Relaxed structures from a DFT study of these cases:
- the reaction La(HCOO)2* + F* + HCOOH(g) → La(HCOO)3* + HF(g) at a top La atom (originally bonded to 9 F) on LaF3(0001)
- the reaction La(HCOO)3* → La vacancy + La(HCOO)3(g) at a top La atom (originally bonded to 9 F) on LaF3(0001)
- a top La atom (originally bonded to 9 F) carrying 3 HCOO (the surface has 3 F fewer) on LaF3(0001)
- a top La atom (originally bonded to 9 F) carrying 2 HCOO (the surface has 2 F fewer) on LaF3(0001)
- the etch reaction LaF3(s) + 3 HCOOH(g) → La(HCOO)3(g) + 3 HF(g) of bulk LaF3 (P-3c1)
- the reaction La* + 3 F* + 3 HCOOH(g) → La vacancy + La(HCOO)3(g) + 3 HF(g) at a top La atom (originally bonded to 9 F) on LaF3(0001)
- the reaction La* + 3 F* → La vacancy + LaF3(g) at a top La atom (originally bonded to 9 F) on LaF3(0001)

They can include metastable forms and reference structures, such as a clean host or a free molecule. Learned potentials proposed many of the starting structures, and made any amorphous part.

A slab (2 C, 79 F, 2 H, 27 La and 4 O atoms), relaxed in r2SCAN+rVV10 with the first 24 atoms held:
114
Lattice="12.3864 0 0 6.1932 10.727 0 0 0 30" pbc="T T F"
F 9.851 0.834 6.003
F 6.738 0.966 6.004
F 1.99 1.778 6.003
F 3.66 4.408 6.004
F 12.938 4.535 6
F 8.18 5.353 6.004
F 9.845 7.982 6
F 6.738 8.114 6.003
F 14.376 8.937 6
F 10.323 3.577 6.57
F 16.513 7.152 6.57
F 10.322 10.725 6.57
F 0 0 7.025
F 6.193 3.575 7.03
F 12.386 7.151 7.018
La 8.314 2.275 7.205
La 4.007 2.389 7.205
La 12.455 2.486 7.204
La 14.505 5.848 7.205
La 10.198 5.968 7.205
La 6.259 6.062 7.205
La 8.312 9.424 7.204
La 16.392 9.543 7.204
La 12.455 9.638 7.205
F 8.258 0.007 7.998
F 2.071 3.571 8.007
F 8.249 7.144 8.006
F 2.253 0.904 8.434
F 5.836 1.173 8.431
F 10.471 1.531 8.428
F 8.47 4.461 8.419
F 12.036 4.751 8.397
F 4.286 5.085 8.391
F 14.633 8.056 8.387
F 5.831 8.31 8.412
F 10.495 8.635 8.403
F 8.133 2.147 9.637
F 12.65 2.445 9.61
F 3.99 2.611 9.64
F 14.36 5.707 9.583
F 6.456 5.944 9.614
F 10.146 6.149 9.609
F 8.163 9.249 9.592
F 12.675 9.606 9.625
F 16.311 9.77 9.596
F 16.513 7.176 10.38
F 10.306 10.707 10.382
F 10.351 3.567 10.54
F 12.403 7.182 10.605
F 6.197 10.699 10.613
La 2.089 1.223 10.847
La 4.09 4.814 10.799
La 8.288 4.767 10.848
La 12.411 4.773 10.806
La 6.21 8.295 10.812
La 10.291 8.342 10.828
La 14.483 8.386 10.795
La 6.175 1.132 10.896
La 10.296 1.19 10.853
F 6.162 3.563 10.87
F 2.076 3.561 11.196
F 8.249 7.155 11.221
F 8.258 0.02 11.289
F 14.533 6.235 12.036
F 16.734 9.333 12.049
F 12.233 2.137 12.098
F 8.355 2.638 12.119
F 10.588 5.842 12.078
F 5.853 5.988 12.088
F 12.013 9.528 12.123
F 8.344 9.846 12.062
F 4.222 1.928 12.166
F 3.704 4.382 13.141
F 12.901 4.454 13.132
F 14.413 8.826 13.147
F 8.205 5.378 13.173
F 9.934 8.164 13.246
F 10.124 0.94 13.312
F 6.499 8.305 13.288
F 6.514 1.028 13.408
F 2.021 1.332 13.603
F 10.337 3.659 13.71
F 16.444 7.046 13.779
F 12.464 7.035 13.899
F 6.266 3.669 14.022
La 14.476 5.79 14.431
La 16.444 9.367 14.434
La 8.365 2.383 14.516
La 12.284 2.479 14.465
La 10.25 6.011 14.496
La 6.204 6.057 14.48
La 8.291 9.574 14.452
F 10.415 10.714 14.47
La 4.246 2.457 14.558
La 12.484 9.391 14.56
F 18.492 10.702 14.623
F 14.571 10.697 15.147
F 2.04 3.469 15.166
F 8.192 7.277 15.187
F 12.076 4.805 15.522
F 4.34 4.939 15.53
F 14.513 7.937 15.529
F 8.488 4.552 15.563
F 5.506 8.04 15.724
F 10.805 8.093 15.659
F 10.408 1.967 15.766
O 6.356 1.928 16.073
O 2.07 0.098 16.5
O 3.568 1.724 16.817
O 12.278 10.549 16.773
C 6.252 1.031 16.981
C 2.814 0.818 17.224
H 6.32 1.38 18.024
H 2.781 0.629 18.31

A slab (2 C, 79 F, 2 H, 27 La and 4 O atoms), relaxed in r2SCAN+rVV10 with the first 24 atoms held:
114
Lattice="12.3864 0 0 6.1932 10.727 0 0 0 30" pbc="T T F"
F 9.851 0.834 6.003
F 6.738 0.966 6.004
F 1.99 1.778 6.003
F 3.66 4.408 6.004
F 12.938 4.535 6
F 8.18 5.353 6.004
F 9.845 7.982 6
F 6.738 8.114 6.003
F 14.376 8.937 6
F 10.323 3.577 6.57
F 16.513 7.152 6.57
F 10.322 10.725 6.57
F 0 0 7.025
F 6.193 3.575 7.03
F 12.386 7.151 7.018
La 8.314 2.275 7.205
La 4.007 2.389 7.205
La 12.455 2.486 7.204
La 14.505 5.848 7.205
La 10.198 5.968 7.205
La 6.259 6.062 7.205
La 8.312 9.424 7.204
La 16.392 9.543 7.204
La 12.455 9.638 7.205
F 14.446 3.578 8.011
F 8.259 7.155 8.016
F 14.453 10.722 8.013
F 2.272 0.9 8.405
F 5.836 1.155 8.432
F 10.47 1.511 8.412
F 8.469 4.477 8.409
F 12.026 4.723 8.405
F 4.272 5.092 8.422
F 14.668 8.054 8.403
F 5.839 8.315 8.403
F 10.462 8.678 8.409
F 8.124 2.122 9.607
F 12.664 2.365 9.612
F 3.955 2.631 9.602
F 14.281 5.73 9.602
F 6.484 5.976 9.601
F 10.211 6.213 9.598
F 8.102 9.321 9.617
F 12.669 9.505 9.606
F 16.392 9.775 9.627
F 4.144 0.016 10.383
F 10.308 3.572 10.359
F 4.13 7.13 10.353
La 2.11 1.209 10.832
La 10.27 1.228 10.849
F 6.186 3.584 10.802
La 12.361 4.721 10.826
La 8.293 4.785 10.829
La 6.178 8.292 10.822
La 14.499 8.347 10.818
La 10.289 8.381 10.829
La 6.205 1.163 10.877
La 4.081 4.772 10.851
F 12.387 7.152 10.942
F 18.57 10.725 10.952
F 8.263 7.165 11.248
F 14.428 3.581 11.284
F 14.451 10.702 11.297
F 10.421 5.673 12.046
F 14.661 6.179 12.047
F 4.265 2.165 12.062
F 12.063 2.456 12.075
F 8.369 2.621 12.07
F 5.883 5.969 12.066
F 16.607 9.18 12.098
F 12.089 9.598 12.06
F 8.487 9.786 12.088
F 10.114 0.857 13.241
F 1.898 1.547 13.234
F 8.116 5.163 13.213
F 6.591 8.288 13.225
F 6.514 1.148 13.336
F 3.895 4.505 13.328
F 12.673 4.834 13.266
F 10.222 8.057 13.264
F 14.241 8.511 13.269
F 10.293 3.543 13.709
F 4.13 0.032 13.764
F 4.17 7.111 13.777
La 14.532 6.018 14.427
La 6.22 6.07 14.45
La 12.287 9.568 14.44
La 4.018 2.315 14.516
La 12.306 2.464 14.476
La 10.282 5.824 14.453
La 16.472 9.422 14.49
La 8.366 9.553 14.485
La 8.356 2.361 14.565
F 6.17 3.609 14.551
F 6.185 10.708 14.573
F 12.377 7.133 14.781
F 14.423 10.625 15.038
F 14.388 3.656 15.058
F 8.296 7.175 15.072
F 8.647 4.513 15.619
F 2.386 0.875 15.654
F 10.427 1.659 15.665
F 11.787 4.481 15.697
F 14.943 7.973 15.704
F 5.757 8.163 15.654
F 10.368 8.924 15.692
O 5.626 0.86 15.945
O 4.244 5.401 15.973
O 7.322 2.003 16.839
O 4.253 3.337 16.832
C 6.278 1.352 16.938
C 4.274 4.567 16.947
H 5.856 1.166 17.937
H 4.322 5.001 17.96

A slab (2 C, 79 F, 2 H, 27 La and 4 O atoms), relaxed in r2SCAN+rVV10 with the first 24 atoms held:
114
Lattice="12.3864 0 0 6.1932 10.727 0 0 0 30" pbc="T T F"
F 9.851 0.834 6.003
F 6.738 0.966 6.004
F 1.99 1.778 6.003
F 3.66 4.408 6.004
F 12.938 4.535 6
F 8.18 5.353 6.004
F 9.845 7.982 6
F 6.738 8.114 6.003
F 14.376 8.937 6
F 10.323 3.577 6.57
F 16.513 7.152 6.57
F 10.322 10.725 6.57
F 0 0 7.025
F 6.193 3.575 7.03
F 12.386 7.151 7.018
La 8.314 2.275 7.205
La 4.007 2.389 7.205
La 12.455 2.486 7.204
La 14.505 5.848 7.205
La 10.198 5.968 7.205
La 6.259 6.062 7.205
La 8.312 9.424 7.204
La 16.392 9.543 7.204
La 12.455 9.638 7.205
F 8.257 0.007 7.996
F 2.071 3.571 8.006
F 8.25 7.144 8.005
F 2.252 0.903 8.435
F 5.835 1.174 8.432
F 10.472 1.53 8.429
F 8.469 4.46 8.419
F 12.037 4.754 8.397
F 4.287 5.085 8.392
F 14.631 8.054 8.387
F 5.831 8.312 8.414
F 10.497 8.634 8.403
F 8.137 2.145 9.637
F 12.65 2.453 9.612
F 3.984 2.61 9.639
F 14.365 5.705 9.583
F 6.456 5.949 9.615
F 10.143 6.144 9.61
F 8.17 9.244 9.592
F 12.675 9.611 9.624
F 16.302 9.767 9.596
F 16.513 7.178 10.394
F 10.304 10.705 10.397
F 10.352 3.567 10.554
F 12.403 7.182 10.583
F 6.196 10.701 10.581
La 2.085 1.226 10.848
La 4.09 4.813 10.8
La 8.285 4.766 10.846
La 12.413 4.776 10.804
La 6.215 8.298 10.814
La 10.293 8.337 10.826
La 14.479 8.387 10.794
La 6.177 1.132 10.897
La 10.298 1.186 10.855
F 6.161 3.563 10.852
F 2.076 3.562 11.198
F 8.25 7.153 11.222
F 8.258 0.02 11.292
F 14.52 6.236 12.035
F 12.238 2.12 12.101
F 8.345 2.639 12.121
F 10.596 5.853 12.079
F 5.857 5.977 12.089
F 16.745 9.349 12.051
F 12.021 9.515 12.121
F 8.317 9.847 12.063
F 4.23 1.939 12.165
F 3.697 4.386 13.142
F 12.898 4.448 13.132
F 14.419 8.826 13.148
F 8.21 5.38 13.171
F 9.927 8.17 13.242
F 10.118 0.945 13.315
F 6.498 8.296 13.293
F 6.518 1.019 13.408
F 2.027 1.337 13.599
F 10.336 3.662 13.713
F 16.443 7.044 13.778
F 12.462 7.038 13.897
F 6.265 3.666 14.012
La 14.472 5.791 14.43
La 16.445 9.364 14.434
La 8.364 2.382 14.516
La 12.284 2.478 14.466
La 10.249 6.015 14.494
La 6.208 6.053 14.481
La 8.291 9.577 14.451
F 10.415 10.716 14.469
La 4.242 2.461 14.558
La 12.487 9.394 14.56
F 18.49 10.701 14.611
F 2.038 3.469 15.169
F 8.193 7.28 15.189
F 14.573 10.695 15.152
F 12.077 4.812 15.52
F 4.344 4.932 15.53
F 14.509 7.936 15.529
F 8.474 4.557 15.56
F 5.502 8.036 15.726
F 10.8 8.1 15.653
F 10.409 1.972 15.77
O 6.354 1.929 16.071
O 2.05 0.127 16.485
O 3.569 1.73 16.822
O 12.275 10.551 16.773
C 6.247 1.033 16.98
C 2.791 0.84 17.22
H 6.31 1.384 18.022
H 2.73 0.661 18.306

A slab (2 C, 79 F, 2 H, 27 La and 4 O atoms), relaxed in r2SCAN+rVV10 with the first 24 atoms held:
114
Lattice="12.3864 0 0 6.1932 10.727 0 0 0 30" pbc="T T F"
F 9.851 0.834 6.003
F 6.738 0.966 6.004
F 1.99 1.778 6.003
F 3.66 4.408 6.004
F 12.938 4.535 6
F 8.18 5.353 6.004
F 9.845 7.982 6
F 6.738 8.114 6.003
F 14.376 8.937 6
F 10.323 3.577 6.57
F 16.513 7.152 6.57
F 10.322 10.725 6.57
F 0 0 7.025
F 6.193 3.575 7.03
F 12.386 7.151 7.018
La 8.314 2.275 7.205
La 4.007 2.389 7.205
La 12.455 2.486 7.204
La 14.505 5.848 7.205
La 10.198 5.968 7.205
La 6.259 6.062 7.205
La 8.312 9.424 7.204
La 16.392 9.543 7.204
La 12.455 9.638 7.205
F 14.444 3.58 8.005
F 8.261 7.154 8.013
F 14.454 10.721 8.021
F 2.256 0.904 8.418
F 5.84 1.162 8.401
F 10.481 1.501 8.403
F 8.468 4.48 8.395
F 12.036 4.726 8.408
F 4.274 5.081 8.422
F 14.656 8.056 8.409
F 5.844 8.32 8.39
F 10.462 8.679 8.414
F 8.154 2.135 9.591
F 12.663 2.384 9.628
F 3.931 2.618 9.607
F 14.299 5.718 9.619
F 6.478 5.997 9.592
F 10.215 6.202 9.592
F 8.111 9.323 9.623
F 12.642 9.52 9.62
F 16.415 9.755 9.643
F 4.133 7.122 10.337
F 4.126 0.028 10.391
F 10.323 3.578 10.372
F 6.196 3.586 10.672
La 6.202 1.16 10.809
La 10.283 1.23 10.823
La 12.377 4.729 10.83
La 8.291 4.797 10.793
La 6.18 8.288 10.809
La 14.508 8.344 10.837
La 10.287 8.383 10.844
La 2.102 1.22 10.872
La 4.085 4.772 10.859
F 12.396 7.157 10.909
F 18.57 10.721 10.907
F 8.274 7.166 11.175
F 14.454 10.699 11.186
F 14.432 3.593 11.321
F 10.469 5.695 12.04
F 4.334 2.221 12.062
F 12.082 2.412 12.102
F 8.364 2.678 12.055
F 5.875 5.932 12.066
F 14.676 6.237 12.087
F 11.994 9.563 12.115
F 8.493 9.827 12.119
F 16.649 9.079 12.164
F 9.882 0.792 13.154
F 6.646 0.996 13.155
F 8.219 5.307 13.155
F 6.751 8.107 13.173
F 2.013 1.635 13.308
F 12.636 4.849 13.304
F 10.117 8.065 13.338
F 14.223 8.594 13.279
F 3.867 4.617 13.355
F 10.279 3.46 13.761
F 4.062 0.161 13.953
F 6.295 3.605 13.976
F 18.562 10.711 14.044
F 4.234 7.099 14.107
La 10.294 5.768 14.435
La 6.336 6.013 14.446
La 8.293 2.255 14.459
La 12.38 2.427 14.493
La 4.173 2.504 14.489
La 14.454 6.1 14.51
La 8.277 9.478 14.502
La 16.468 9.504 14.541
La 12.256 9.679 14.502
F 12.291 7.196 14.795
F 14.417 3.664 15.046
F 14.405 10.662 15.148
F 8.375 7.117 15.203
F 6.021 1.319 15.536
F 8.462 4.402 15.537
F 10.49 1.369 15.562
F 6.022 8.458 15.584
F 11.742 4.429 15.733
F 14.852 8.132 15.707
F 10.327 9.148 15.795
O 1.666 0.792 16.018
O 4.906 4.675 16.035
O 3.432 1.895 16.829
O 15.399 5.589 16.781
C 2.393 1.24 16.975
C 4.076 4.989 16.963
H 2.048 1.022 18
H 4.348 4.685 17.986

A slab (3 C, 78 F, 3 H, 27 La and 6 O atoms), relaxed in r2SCAN+rVV10 with the first 24 atoms held:
117
Lattice="12.3864 0 0 6.1932 10.727 0 0 0 30" pbc="T T F"
F 9.851 0.834 6.003
F 6.738 0.966 6.004
F 1.99 1.778 6.003
F 3.66 4.408 6.004
F 12.938 4.535 6
F 8.18 5.353 6.004
F 9.845 7.982 6
F 6.738 8.114 6.003
F 14.376 8.937 6
F 10.323 3.577 6.57
F 16.513 7.152 6.57
F 10.322 10.725 6.57
F 0 0 7.025
F 6.193 3.575 7.03
F 12.386 7.151 7.018
La 8.314 2.275 7.205
La 4.007 2.389 7.205
La 12.455 2.486 7.204
La 14.505 5.848 7.205
La 10.198 5.968 7.205
La 6.259 6.062 7.205
La 8.312 9.424 7.204
La 16.392 9.543 7.204
La 12.455 9.638 7.205
F 14.45 3.578 8.017
F 8.258 7.153 8.024
F 14.451 10.723 8.024
F 2.279 0.908 8.42
F 5.838 1.143 8.426
F 10.462 1.516 8.413
F 8.481 4.482 8.406
F 12.031 4.716 8.404
F 4.263 5.097 8.41
F 14.665 8.062 8.4
F 5.841 8.303 8.398
F 10.457 8.678 8.399
F 8.093 2.156 9.606
F 12.668 2.351 9.612
F 4.001 2.648 9.602
F 14.271 5.743 9.606
F 6.47 5.927 9.598
F 10.235 6.218 9.596
F 8.092 9.321 9.611
F 12.652 9.483 9.613
F 16.413 9.784 9.626
F 10.318 3.567 10.345
F 4.13 7.14 10.309
F 4.132 0.019 10.36
La 12.364 4.714 10.836
La 4.095 4.792 10.834
La 8.304 4.771 10.83
La 6.174 8.292 10.813
La 14.505 8.345 10.819
La 10.296 8.383 10.813
La 2.102 1.215 10.862
La 6.193 1.161 10.865
La 10.289 1.233 10.86
F 6.187 3.583 10.942
F 12.392 7.153 11.003
F 6.193 10.715 10.995
F 8.264 7.159 11.235
F 14.449 3.586 11.298
F 14.448 10.707 11.284
F 10.388 5.648 12.041
F 5.878 6.042 12.048
F 14.712 6.172 12.046
F 4.21 2.119 12.051
F 12.109 2.461 12.073
F 8.428 2.596 12.068
F 16.59 9.159 12.098
F 12.065 9.646 12.07
F 8.517 9.768 12.075
F 10.176 0.838 13.228
F 12.66 4.905 13.245
F 8.076 5.105 13.217
F 10.235 8.053 13.244
F 6.574 8.323 13.225
F 6.452 1.23 13.334
F 1.908 1.436 13.331
F 4.025 4.524 13.308
F 14.208 8.49 13.252
F 10.31 3.543 13.731
F 4.12 0.03 13.826
F 4.152 7.125 13.79
La 14.517 6.028 14.422
La 6.186 6.063 14.434
La 12.287 9.556 14.447
La 4.102 2.335 14.475
La 10.297 5.826 14.451
La 16.486 9.435 14.502
La 8.369 9.515 14.451
La 8.364 2.378 14.563
La 12.298 2.45 14.562
F 6.186 3.622 14.653
F 6.22 10.671 14.665
F 12.382 7.149 14.802
F 14.457 3.649 14.928
F 8.278 7.161 15.021
F 14.409 10.633 14.967
F 8.702 4.514 15.636
F 10.351 1.596 15.65
F 11.842 4.546 15.681
F 14.928 8.003 15.695
F 5.744 8.12 15.662
F 10.357 8.86 15.676
O 2.534 0.8 15.956
O 5.672 0.848 15.952
O 4.205 5.374 15.977
O 4.187 3.306 16.829
C 6.323 1.337 16.947
O 13.196 1.889 16.864
O 7.353 2.01 16.852
C 4.203 4.539 16.948
C 1.872 1.27 16.954
H 5.914 1.126 17.947
H 2.306 1.094 17.951
H 4.216 4.967 17.964

A slab (3 C, 78 F, 3 H, 27 La and 6 O atoms), relaxed in r2SCAN+rVV10 with the first 24 atoms held:
117
Lattice="12.3864 0 0 6.1932 10.727 0 0 0 30" pbc="T T F"
F 9.851 0.834 6.003
F 6.738 0.966 6.004
F 1.99 1.778 6.003
F 3.66 4.408 6.004
F 12.938 4.535 6
F 8.18 5.353 6.004
F 9.845 7.982 6
F 6.738 8.114 6.003
F 14.376 8.937 6
F 10.323 3.577 6.57
F 16.513 7.152 6.57
F 10.322 10.725 6.57
F 0 0 7.025
F 6.193 3.575 7.03
F 12.386 7.151 7.018
La 8.314 2.275 7.205
La 4.007 2.389 7.205
La 12.455 2.486 7.204
La 14.505 5.848 7.205
La 10.198 5.968 7.205
La 6.259 6.062 7.205
La 8.312 9.424 7.204
La 16.392 9.543 7.204
La 12.455 9.638 7.205
F 8.258 0.006 8.003
F 2.067 3.574 8.003
F 8.251 7.144 8.006
F 2.249 0.906 8.426
F 5.837 1.174 8.432
F 10.474 1.528 8.427
F 8.472 4.463 8.415
F 12.033 4.747 8.395
F 4.286 5.085 8.412
F 14.631 8.055 8.383
F 5.834 8.315 8.4
F 10.493 8.641 8.407
F 8.134 2.15 9.633
F 12.659 2.45 9.615
F 3.971 2.62 9.632
F 14.348 5.702 9.591
F 6.469 5.957 9.614
F 10.158 6.154 9.605
F 8.159 9.26 9.587
F 12.667 9.597 9.626
F 16.32 9.763 9.605
F 16.518 7.159 10.353
F 10.3 10.721 10.392
F 10.345 3.567 10.521
F 12.405 7.183 10.641
F 6.187 10.701 10.64
La 2.08 1.229 10.846
F 6.167 3.576 10.845
La 4.079 4.808 10.842
La 8.292 4.774 10.833
La 12.404 4.77 10.806
La 6.209 8.29 10.796
La 10.293 8.35 10.833
La 14.494 8.372 10.79
La 6.178 1.138 10.882
La 10.286 1.192 10.853
F 2.076 3.566 11.248
F 8.255 7.157 11.204
F 8.25 0.017 11.276
F 14.59 6.243 12.045
F 8.344 9.826 12.049
F 4.243 2.008 12.129
F 12.191 2.156 12.098
F 8.349 2.651 12.118
F 10.57 5.834 12.071
F 5.83 6.002 12.098
F 16.729 9.263 12.072
F 11.989 9.562 12.128
F 12.869 4.458 13.126
F 14.402 8.838 13.128
F 8.217 5.405 13.162
F 10.053 0.914 13.282
F 3.78 4.459 13.276
F 9.921 8.183 13.265
F 6.545 8.258 13.254
F 6.461 1.06 13.421
F 2.026 1.332 13.464
F 10.349 3.652 13.751
F 12.424 7.056 13.821
F 6.301 3.683 13.982
F 4.049 7.011 13.989
La 16.401 9.372 14.448
La 8.235 9.605 14.42
F 18.456 10.697 14.43
La 4.305 2.427 14.516
La 8.378 2.391 14.515
La 12.333 2.459 14.464
La 14.367 5.821 14.49
La 10.26 6.021 14.489
La 6.269 6.07 14.474
F 10.367 10.703 14.498
La 12.469 9.397 14.562
F 8.353 0.004 15.145
F 2.092 3.436 15.095
F 8.223 7.311 15.198
F 12.12 4.835 15.511
F 14.393 8.054 15.503
F 8.475 4.584 15.553
F 10.448 1.91 15.744
F 10.862 8.046 15.685
F 5.62 8.148 15.701
O 4.699 4.743 15.931
O 6.381 1.936 16.08
O 1.839 0.514 16.263
O 3.572 1.81 16.83
O 12.244 10.561 16.769
C 3.958 5.034 16.943
O 15.24 5.577 16.861
C 6.27 1.034 16.982
C 2.6 1.084 17.105
H 4.356 4.767 17.934
H 6.38 1.37 18.026
H 2.367 0.921 18.17

A slab (3 C, 78 F, 3 H, 27 La and 6 O atoms), relaxed in r2SCAN+rVV10 with the first 24 atoms held:
117
Lattice="12.3864 0 0 6.1932 10.727 0 0 0 30" pbc="T T F"
F 9.851 0.834 6.003
F 6.738 0.966 6.004
F 1.99 1.778 6.003
F 3.66 4.408 6.004
F 12.938 4.535 6
F 8.18 5.353 6.004
F 9.845 7.982 6
F 6.738 8.114 6.003
F 14.376 8.937 6
F 10.323 3.577 6.57
F 16.513 7.152 6.57
F 10.322 10.725 6.57
F 0 0 7.025
F 6.193 3.575 7.03
F 12.386 7.151 7.018
La 8.314 2.275 7.205
La 4.007 2.389 7.205
La 12.455 2.486 7.204
La 14.505 5.848 7.205
La 10.198 5.968 7.205
La 6.259 6.062 7.205
La 8.312 9.424 7.204
La 16.392 9.543 7.204
La 12.455 9.638 7.205
F 14.448 3.583 8.006
F 8.263 7.152 8.013
F 14.449 10.721 8.011
F 2.259 0.899 8.414
F 5.838 1.157 8.437
F 10.477 1.502 8.41
F 8.479 4.47 8.417
F 12.025 4.724 8.402
F 4.27 5.096 8.418
F 14.661 8.053 8.401
F 5.842 8.324 8.398
F 10.468 8.678 8.407
F 8.139 2.106 9.606
F 12.669 2.396 9.612
F 3.939 2.632 9.598
F 14.274 5.744 9.606
F 6.49 5.982 9.587
F 10.231 6.21 9.605
F 8.126 9.298 9.616
F 12.66 9.499 9.623
F 16.365 9.764 9.624
F 4.135 0.031 10.38
F 10.306 3.555 10.388
F 4.142 7.133 10.354
F 6.186 3.578 10.745
La 10.268 1.207 10.842
La 12.356 4.723 10.824
La 4.085 4.77 10.832
La 8.29 4.779 10.838
La 6.197 8.291 10.81
La 14.507 8.342 10.818
La 10.281 8.395 10.833
La 2.1 1.218 10.855
La 6.206 1.164 10.876
F 18.572 10.718 10.851
F 12.387 7.161 10.991
F 8.278 7.149 11.231
F 14.434 3.599 11.29
F 14.434 10.69 11.297
F 5.915 5.933 12.032
F 14.689 6.184 12.046
F 4.287 2.181 12.056
F 12.105 2.388 12.077
F 8.314 2.611 12.071
F 10.414 5.642 12.056
F 16.651 9.206 12.104
F 12.027 9.642 12.092
F 8.471 9.817 12.102
F 10.002 0.842 13.2
F 8.123 5.101 13.246
F 6.684 8.176 13.176
F 1.984 1.654 13.267
F 3.993 4.548 13.328
F 12.682 4.832 13.258
F 10.187 8.029 13.264
F 14.231 8.531 13.263
F 6.436 1.175 13.39
F 10.344 3.493 13.7
F 4.182 7.162 13.763
F 4.035 0.028 13.919
F 6.221 10.702 14.334
La 6.193 6.057 14.413
La 14.55 6.061 14.414
La 4.079 2.36 14.497
La 12.385 2.464 14.476
La 10.313 5.784 14.462
La 16.462 9.488 14.505
La 12.245 9.564 14.459
La 8.387 2.341 14.557
F 6.207 3.612 14.611
La 8.305 9.405 14.563
F 12.396 7.123 14.766
F 14.449 3.74 15.021
F 14.375 10.623 15.05
F 8.296 7.05 15.107
F 10.5 1.483 15.601
F 5.831 8.235 15.558
F 8.791 4.404 15.662
F 11.831 4.448 15.708
F 14.972 7.996 15.71
F 10.399 8.803 15.697
O 2.209 1.102 15.83
O 5.543 0.831 16.027
O 4.268 5.427 15.982
O 7.313 1.956 16.804
O 4.242 3.362 16.839
C 2.115 0.484 16.956
C 6.262 1.329 16.968
C 4.269 4.594 16.955
O 7.987 10.02 17.034
H 2.335 1.062 17.868
H 5.895 1.17 17.995
H 4.295 5.027 17.969

A slab (3 C, 78 F, 3 H, 27 La and 6 O atoms), relaxed in r2SCAN+rVV10 with the first 24 atoms held:
117
Lattice="12.3864 0 0 6.1932 10.727 0 0 0 30" pbc="T T F"
F 9.851 0.834 6.003
F 6.738 0.966 6.004
F 1.99 1.778 6.003
F 3.66 4.408 6.004
F 12.938 4.535 6
F 8.18 5.353 6.004
F 9.845 7.982 6
F 6.738 8.114 6.003
F 14.376 8.937 6
F 10.323 3.577 6.57
F 16.513 7.152 6.57
F 10.322 10.725 6.57
F 0 0 7.025
F 6.193 3.575 7.03
F 12.386 7.151 7.018
La 8.314 2.275 7.205
La 4.007 2.389 7.205
La 12.455 2.486 7.204
La 14.505 5.848 7.205
La 10.198 5.968 7.205
La 6.259 6.062 7.205
La 8.312 9.424 7.204
La 16.392 9.543 7.204
La 12.455 9.638 7.205
F 8.26 0.003 8.009
F 14.451 3.578 8.008
F 8.254 7.145 8.011
F 2.248 0.908 8.418
F 5.846 1.171 8.433
F 10.473 1.516 8.408
F 8.474 4.468 8.421
F 12.034 4.738 8.392
F 4.281 5.086 8.405
F 14.634 8.059 8.392
F 5.842 8.319 8.384
F 10.488 8.649 8.413
F 8.149 2.141 9.631
F 12.643 2.429 9.606
F 3.966 2.616 9.616
F 14.329 5.719 9.612
F 6.468 5.968 9.609
F 10.192 6.167 9.609
F 8.155 9.278 9.596
F 12.66 9.57 9.631
F 16.347 9.758 9.611
F 16.516 7.156 10.317
F 4.122 0.006 10.384
F 10.319 3.566 10.493
F 12.416 7.175 10.741
F 6.194 10.701 10.687
La 2.09 1.229 10.839
La 10.294 1.196 10.819
F 6.172 3.58 10.788
La 4.088 4.803 10.829
La 8.285 4.79 10.846
La 12.379 4.751 10.8
La 6.203 8.278 10.78
La 14.504 8.373 10.81
La 6.189 1.146 10.88
La 10.305 8.367 10.852
F 8.25 0.009 11.245
F 2.069 3.575 11.225
F 8.274 7.16 11.191
F 4.275 2.056 12.103
F 12.151 2.228 12.075
F 8.285 2.686 12.133
F 10.543 5.778 12.081
F 5.805 5.977 12.094
F 14.689 6.282 12.095
F 16.729 9.208 12.094
F 12 9.592 12.14
F 8.417 9.851 12.068
F 12.9 4.49 13.122
F 9.89 0.89 13.184
F 8.213 5.377 13.199
F 6.666 8.166 13.161
F 14.416 8.849 13.186
F 3.771 4.466 13.264
F 9.973 8.188 13.312
F 6.415 1.093 13.45
F 2.082 1.438 13.4
F 10.366 3.586 13.812
F 12.464 7.034 13.774
F 12.28 0.03 13.95
F 6.279 3.723 14.109
F 4.128 7.126 14.18
La 12.384 2.442 14.447
La 8.138 9.585 14.419
La 4.254 2.416 14.504
La 8.341 2.38 14.52
La 14.428 5.834 14.453
La 10.3 5.988 14.5
La 6.309 6.115 14.524
La 16.415 9.543 14.453
La 12.426 9.359 14.574
F 10.298 10.675 14.557
F 2.06 3.48 15.11
F 8.296 7.298 15.21
F 14.459 10.721 15.174
F 12.172 4.839 15.53
F 5.937 8.621 15.55
F 10.5 1.538 15.603
F 8.604 4.499 15.587
F 14.341 7.947 15.583
O 4.302 4.801 15.844
F 10.984 7.924 15.75
O 1.507 0.745 16.09
O 6.271 1.969 16.123
O 3.394 1.731 16.788
O 12.191 10.569 16.765
C 4.937 4.996 16.945
C 6.161 1.044 17.004
C 2.29 1.205 16.99
O 5.962 5.687 17.014
H 4.537 4.513 17.852
H 1.936 1.124 18.032
H 6.22 1.365 18.057

A molecule (3 C, 3 H, 1 La and 6 O atoms), relaxed in r2SCAN+rVV10:
13
pbc="F F F"
La 0 0.001 0
O 1.872 -1.44 -0.642
C 2.529 -0.457 -1.09
O 2.084 0.725 -1.062
H 3.527 -0.639 -1.52
O -1.661 1.013 -1.489
C -2.261 -0.09 -1.635
O -1.876 -1.152 -1.069
H -3.153 -0.127 -2.281
O -0.104 1.511 1.924
C -0.268 0.547 2.725
O -0.315 -0.655 2.339
H -0.373 0.764 3.8
